Relaxed crystal structures

LiCo2Sn (Fm-3m), relaxed in r2SCAN:
{"group": "Fm-3m", "cell": {"a": 5.876}, "sites": [["Li", "4b", 0.5, 0.5, 0.5], ["Sn", "4a", 0, 0, 0], ["Co", "8c", 0.25, 0.25, 0.25]]}

LiCo2Sn (Fm-3m), relaxed in r2SCAN:
{"group": "Fm-3m", "cell": {"a": 6.006}, "sites": [["Li", "4b", 0.5, 0.5, 0.5], ["Sn", "4a", 0, 0, 0], ["Co", "8c", 0.25, 0.25, 0.25]]}

LiRu2Sn (Fm-3m), relaxed in r2SCAN:
{"group": "Fm-3m", "cell": {"a": 6.178}, "sites": [["Li", "4b", 0.5, 0.5, 0.5], ["Sn", "4a", 0, 0, 0], ["Ru", "8c", 0.25, 0.25, 0.25]]}

Li2Ni5CdSn2 (R3m), relaxed in r2SCAN:
{"group": "R3m", "cell": {"a": 4.249, "c": 25.982}, "sites": [["Cd", "3a", 0, 0, 0], ["Ni", "3a", 0, 0, 0.0988], ["Li", "3a", 0, 0, 0.1944], ["Ni", "3a", 0, 0, 0.2924], ["Li", "3a", 0, 0, 0.3941], ["Ni", "3a", 0, 0, 0.4926], ["Sn", "3a", 0, 0, 0.5913], ["Ni", "3a", 0, 0, 0.6949], ["Sn", "3a", 0, 0, 0.7944], ["Ni", "3a", 0, 0, 0.8943]]}
